Relaxed structures: Pnnm Pd2B(101) on P6222 NbGe2(0001)

3 cells of Pd2B(101) on 4 of NbGe2(0001), with [010] along [11-20]; the film is strained by +1.3% and −3.4% in the plane and +1.7% along its normal. The learned potential PET-MAD placed the film on the substrate, for up to three pairs of terminations. DFT then relaxed up to 6 Å on each side of the interface, with the rest of the substrate held and the rest of the film rigid, and the same atoms of each slab alone.

The interface (30 B, 48 Ge, 24 Nb and 60 Pd atoms), relaxed in r2SCAN+rVV10:
162
Lattice="4.9569 0 0 0 17.1712 0 0 0 38.4" pbc="T T F"
Ge 0.006 1.468 6.796
Ge 2.458 2.823 6.789
Ge 2.485 5.761 6.796
Ge 4.937 7.116 6.789
Ge 0.006 10.053 6.796
Ge 2.458 11.409 6.789
Ge 2.485 14.346 6.796
Ge 4.937 15.701 6.789
Nb 2.479 0 7.021
Nb 0 4.293 7.021
Nb 2.479 8.586 7.021
Nb 0 12.879 7.021
Ge 3.76 0.718 9.125
Ge 3.668 3.57 9.118
Ge 1.281 5.01 9.125
Ge 1.19 7.862 9.118
Ge 3.76 9.303 9.125
Ge 3.668 12.155 9.118
Ge 1.281 13.596 9.125
Ge 1.19 16.448 9.118
Nb 1.235 2.145 9.172
Nb 3.714 6.438 9.172
Nb 1.235 10.731 9.172
Nb 3.714 15.024 9.172
Ge 1.214 0.701 11.389
Nb 3.718 2.146 11.389
Ge 1.265 3.592 11.389
Ge 3.692 4.994 11.389
Nb 1.239 6.439 11.389
Ge 3.743 7.885 11.389
Ge 1.214 9.286 11.389
Nb 3.718 10.732 11.389
Ge 1.265 12.178 11.389
Ge 3.692 13.579 11.389
Nb 1.239 15.025 11.389
Ge 3.743 16.47 11.389
Nb 2.494 0.013 13.647
Ge 0.006 1.406 13.635
Ge 2.516 2.904 13.649
Nb 0.015 4.287 13.647
Nb 2.464 8.589 13.642
Ge 4.925 9.977 13.634
Ge 2.474 11.476 13.644
Ge 2.474 14.289 13.648
Ge 4.949 15.763 13.637
Ge 2.49 5.701 13.659
Ge 4.939 7.166 13.652
Nb 4.933 12.864 13.666
Ge 1.19 7.893 15.843
Ge 1.2 16.477 15.834
Ge 3.799 0.735 15.949
Nb 1.272 2.135 15.855
Ge 1.284 4.963 15.883
Ge 3.702 9.323 15.944
Nb 1.193 10.731 15.853
Ge 1.263 13.554 15.882
Nb 3.716 15.045 15.929
Ge 3.755 3.592 15.969
Nb 3.708 6.45 15.951
Ge 3.609 12.173 15.973
Nb 1.281 6.441 17.995
Nb 1.21 15.04 17.995
Ge 1.389 0.654 18.123
Ge 1.524 3.522 18.107
Ge 1.104 9.243 18.114
Ge 0.917 12.113 18.108
Nb 3.894 2.187 18.272
Ge 3.768 7.971 18.273
Nb 3.546 10.769 18.276
Ge 3.65 16.552 18.278
Ge 3.671 5.142 18.363
Ge 3.766 13.761 18.358
Pd 0.472 4.662 20.02
Pd 2.002 13.241 19.996
Pd 1.539 1.967 20.202
B 2.337 5.833 20.195
Pd 2.002 7.92 20.181
Pd 0.935 10.549 20.199
B 0.146 14.422 20.187
Pd 0.47 16.505 20.189
B 4.633 2.855 20.622
B 2.8 11.44 20.617
B 2.342 0.109 20.708
B 0.131 8.697 20.708
Pd 4.291 6.857 21.2
Pd 4.38 12.653 21.239
Pd 3.139 15.435 21.197
Pd 3.053 4.064 21.251
Pd 3.947 1.189 21.462
Pd 3.486 9.776 21.465
Pd 1.726 6.065 22.48
Pd 0.747 14.651 22.481
Pd 0.64 3.18 22.611
Pd 1.834 11.767 22.605
Pd 1.647 0.261 22.706
Pd 0.836 8.844 22.701
B 2.385 4.228 23.237
B 0.007 6.99 23.236
B 0.088 12.812 23.233
B 2.469 15.572 23.233
B 4.908 1.333 23.34
B 2.523 9.924 23.342
Pd 4.174 5.2 23.934
Pd 4.265 10.959 23.949
Pd 3.257 13.783 23.932
Pd 3.168 2.373 23.951
Pd 3.261 8.036 23.956
Pd 4.173 16.617 23.955
Pd 0.753 1.458 25.243
Pd 1.72 4.321 25.242
Pd 0.753 7.182 25.243
Pd 1.72 10.044 25.242
Pd 0.753 12.906 25.243
Pd 1.72 15.768 25.242
B 2.476 2.465 25.919
B 4.954 5.324 25.92
B 2.476 8.188 25.919
B 4.954 11.048 25.92
B 2.476 13.912 25.919
B 4.954 16.771 25.92
Pd 3.231 0.608 26.596
Pd 4.199 3.47 26.597
Pd 3.231 6.332 26.596
Pd 4.199 9.193 26.597
Pd 3.231 12.056 26.596
Pd 4.199 14.917 26.597
Pd 1.734 2.584 27.89
Pd 0.744 5.443 27.889
Pd 1.734 8.308 27.89
Pd 0.744 11.166 27.889
Pd 1.734 14.031 27.89
Pd 0.744 16.89 27.889
B 2.486 0.744 28.57
B 4.944 3.602 28.57
B 2.486 6.467 28.57
B 4.944 9.326 28.57
B 2.486 12.191 28.57
B 4.944 15.05 28.57
Pd 4.248 1.734 29.205
Pd 3.187 4.598 29.205
Pd 4.248 7.458 29.205
Pd 3.187 10.322 29.205
Pd 4.248 13.181 29.205
Pd 3.187 16.046 29.205
Pd 1.714 0.864 30.547
Pd 0.761 3.726 30.548
Pd 1.714 6.588 30.547
Pd 0.761 9.449 30.548
Pd 1.714 12.311 30.547
Pd 0.761 15.173 30.548
B 0.013 1.921 31.26
B 2.462 4.783 31.258
B 0.013 7.644 31.26
B 2.462 10.507 31.258
B 0.013 13.368 31.26
B 2.462 16.23 31.258
Pd 3.184 2.888 31.65
Pd 3.184 8.611 31.65
Pd 3.184 14.335 31.65
Pd 4.246 0.028 31.651
Pd 4.246 5.752 31.651
Pd 4.246 11.475 31.651

The strained slab of Pnnm Pd2B(101) alone (30 B and 60 Pd atoms), relaxed in r2SCAN+rVV10:
90
Lattice="4.9569 0 0 0 17.1712 0 0 0 25.6" pbc="T T F"
Pd 1.764 2.062 7.046
Pd 0.704 4.923 7.045
Pd 1.763 7.785 7.045
Pd 0.704 10.646 7.045
Pd 1.764 13.509 7.046
Pd 0.705 16.37 7.045
B 2.477 0.156 7.446
B 4.946 3.016 7.446
B 2.477 5.88 7.446
B 4.946 8.74 7.445
B 2.477 11.604 7.446
B 4.946 14.463 7.445
Pd 4.194 1.204 8.161
Pd 3.232 4.067 8.162
Pd 4.193 6.928 8.162
Pd 3.231 9.791 8.162
Pd 4.193 12.651 8.162
Pd 3.232 15.515 8.162
Pd 1.763 0.342 9.495
Pd 0.703 3.203 9.495
Pd 1.763 6.065 9.495
Pd 0.703 8.927 9.495
Pd 1.763 11.789 9.495
Pd 0.703 14.65 9.495
B 4.954 1.333 10.149
B 2.469 4.195 10.148
B 4.954 7.056 10.149
B 2.469 9.918 10.148
B 4.954 12.78 10.149
B 2.469 15.642 10.148
Pd 3.219 2.36 10.829
Pd 4.204 5.222 10.829
Pd 3.219 8.084 10.829
Pd 4.204 10.946 10.829
Pd 3.219 13.808 10.829
Pd 4.204 16.67 10.829
Pd 0.749 1.479 12.126
Pd 1.716 4.342 12.125
Pd 0.749 7.203 12.126
Pd 1.716 10.065 12.125
Pd 0.749 12.927 12.126
Pd 1.716 15.789 12.125
B 2.472 2.486 12.802
B 4.95 5.345 12.803
B 2.472 8.21 12.802
B 4.95 11.069 12.803
B 2.472 13.933 12.802
B 4.95 16.793 12.803
Pd 3.227 0.63 13.479
Pd 4.195 3.491 13.481
Pd 3.227 6.353 13.479
Pd 4.195 9.214 13.481
Pd 3.227 12.077 13.479
Pd 4.195 14.938 13.481
Pd 1.73 2.605 14.773
Pd 0.74 5.464 14.772
Pd 1.73 8.329 14.773
Pd 0.74 11.188 14.772
Pd 1.73 14.052 14.773
Pd 0.74 16.911 14.772
B 2.482 0.765 15.453
B 4.94 3.623 15.453
B 2.482 6.489 15.453
B 4.94 9.347 15.453
B 2.482 12.212 15.453
B 4.94 15.071 15.453
Pd 4.244 1.755 16.088
Pd 3.183 4.62 16.088
Pd 4.244 7.479 16.088
Pd 3.183 10.343 16.088
Pd 4.244 13.203 16.088
Pd 3.183 16.067 16.088
Pd 1.71 0.885 17.43
Pd 0.757 3.747 17.431
Pd 1.71 6.609 17.43
Pd 0.757 9.47 17.431
Pd 1.71 12.332 17.43
Pd 0.757 15.194 17.431
B 0.009 1.942 18.143
B 2.458 4.804 18.14
B 0.009 7.665 18.143
B 2.458 10.528 18.14
B 0.009 13.389 18.143
B 2.458 16.252 18.14
Pd 4.242 0.049 18.534
Pd 3.18 2.909 18.533
Pd 4.242 5.773 18.534
Pd 3.18 8.633 18.533
Pd 4.242 11.496 18.534
Pd 3.18 14.356 18.533
